Relaxed structures from a DFT study of Nb vacancy in NbSi2 (P6222)

They can include metastable forms and reference structures, such as a clean host or a free molecule. Learned potentials proposed many of the starting structures, and made any amorphous part.

A periodic cell (Nb53Si108), relaxed in r2SCAN:
161
Lattice="0 0 13.1637 14.3827 0 0 7.1914 12.4558 0" pbc="T T T"
Si 1.064 0.697 1.081
Si 5.931 0.66 1.096
Si 10.745 0.668 1.096
Nb 3.6 2.08 1.1
Nb 8.386 2.073 1.1
Si 6.055 3.493 1.096
Si 10.922 3.455 1.081
Si 15.624 3.485 1.097
Si 13.122 4.725 1.111
Si 3.524 4.803 1.096
Si 8.356 4.801 1.089
Nb 5.998 6.231 1.096
Nb 10.799 6.208 1.096
Nb 15.587 6.23 1.093
Si 8.454 7.649 1.096
Si 13.239 7.621 1.104
Si 18.038 7.65 1.096
Si 5.939 8.988 1.104
Si 10.724 8.959 1.096
Si 15.523 8.958 1.096
Nb 8.379 10.4 1.096
Nb 13.18 10.377 1.096
Nb 17.974 10.379 1.093
Si 10.822 11.807 1.089
Si 15.653 11.806 1.096
Si 20.439 11.884 1.111
Si 14.29 1.436 3.211
Si 12.079 2.716 3.211
Nb 2.378 0.023 3.277
Si 4.792 1.323 3.289
Si 9.6 1.315 3.284
Si 2.387 2.838 3.284
Si 7.194 2.83 3.289
Nb 9.609 4.13 3.277
Nb 4.802 4.155 3.288
Nb 14.396 4.161 3.318
Si 7.207 5.459 3.284
Si 11.996 5.468 3.296
Si 16.785 5.471 3.287
Si 4.798 6.989 3.289
Si 9.593 6.981 3.292
Si 14.383 6.981 3.289
Nb 7.195 8.302 3.29
Nb 11.983 8.307 3.29
Nb 16.78 8.304 3.289
Si 9.585 9.627 3.292
Si 14.38 9.62 3.289
Si 19.178 9.628 3.289
Si 7.182 11.14 3.296
Si 11.971 11.15 3.284
Si 16.776 11.138 3.286
Nb 19.164 12.447 3.317
Nb 14.376 12.454 3.288
Si 3.644 0.661 5.478
Si 8.448 0.658 5.479
Si 13.256 0.666 5.474
Nb 1.198 2.075 5.482
Nb 5.993 2.077 5.483
Nb 10.788 2.078 5.482
Si 3.538 3.495 5.479
Si 8.342 3.492 5.478
Si 13.113 3.487 5.474
Si 6.056 4.811 5.483
Si 10.854 4.796 5.48
Si 15.642 4.809 5.491
Nb 3.599 6.231 5.485
Nb 8.396 6.224 5.483
Nb 13.185 6.228 5.49
Si 5.936 7.649 5.484
Si 10.73 7.646 5.484
Si 15.524 7.646 5.486
Si 8.448 8.963 5.484
Si 13.242 8.96 5.484
Si 18.036 8.963 5.486
Nb 5.993 10.381 5.49
Nb 10.782 10.385 5.482
Nb 15.579 10.378 5.485
Si 8.324 11.813 5.479
Si 13.122 11.798 5.483
Si 17.919 11.8 5.49
Si 1.133 0.667 7.683
Si 5.933 0.659 7.676
Si 10.734 0.662 7.678
Nb 3.596 2.077 7.677
Nb 8.39 2.076 7.677
Nb 13.184 2.076 7.678
Si 6.053 3.495 7.676
Si 10.853 3.486 7.683
Si 15.635 3.491 7.678
Si 3.534 4.809 7.678
Si 8.332 4.809 7.674
Si 13.13 4.8 7.674
Nb 5.993 6.229 7.678
Nb 10.788 6.227 7.678
Nb 15.582 6.229 7.68
Si 8.448 7.646 7.678
Si 13.244 7.645 7.682
Si 18.038 7.647 7.68
Si 5.934 8.964 7.682
Si 10.729 8.963 7.678
Si 15.522 8.961 7.68
Nb 8.389 10.382 7.678
Nb 13.184 10.38 7.678
Nb 17.978 10.38 7.679
Si 10.845 11.8 7.674
Si 15.643 11.8 7.678
Si 20.43 11.809 7.674
Nb 2.397 0.001 9.866
Nb 7.188 0 9.871
Nb 11.987 0 9.874
Si 4.795 1.318 9.871
Si 9.589 1.315 9.866
Si 14.37 1.309 9.882
Si 2.397 2.838 9.866
Si 7.191 2.835 9.871
Si 11.998 2.844 9.882
Nb 4.798 4.153 9.871
Nb 9.589 4.152 9.866
Nb 14.381 4.153 9.875
Si 7.194 5.468 9.873
Si 11.995 5.455 9.877
Si 16.781 5.468 9.877
Si 4.797 6.992 9.873
Si 9.588 6.987 9.872
Si 14.379 6.978 9.878
Nb 7.19 8.311 9.874
Nb 11.987 8.297 9.874
Nb 16.78 8.304 9.873
Si 9.589 9.622 9.872
Si 14.38 9.617 9.873
Si 19.181 9.631 9.878
Si 11.983 11.14 9.873
Si 16.779 11.14 9.877
Si 7.183 11.154 9.877
Nb 1.213 2.083 12.039
Nb 10.773 2.07 12.039
Si 3.648 0.662 12.067
Si 8.445 0.656 12.07
Si 13.186 0.799 12.145
Nb 5.993 2.076 12.067
Si 13.183 3.354 12.145
Si 3.542 3.497 12.07
Si 8.338 3.491 12.067
Si 6.054 4.813 12.067
Si 10.842 4.802 12.06
Si 15.636 4.8 12.072
Nb 3.602 6.233 12.068
Nb 8.39 6.232 12.066
Nb 13.194 6.2 12.08
Si 10.732 7.639 12.064
Si 15.527 7.641 12.068
Si 5.934 7.664 12.072
Si 13.244 8.945 12.072
Si 8.445 8.969 12.064
Si 18.033 8.968 12.067
Nb 10.788 10.376 12.066
Nb 15.576 10.375 12.068
Nb 20.366 10.408 12.079
Si 8.336 11.806 12.06
Si 13.124 11.796 12.067
Si 17.924 11.808 12.072
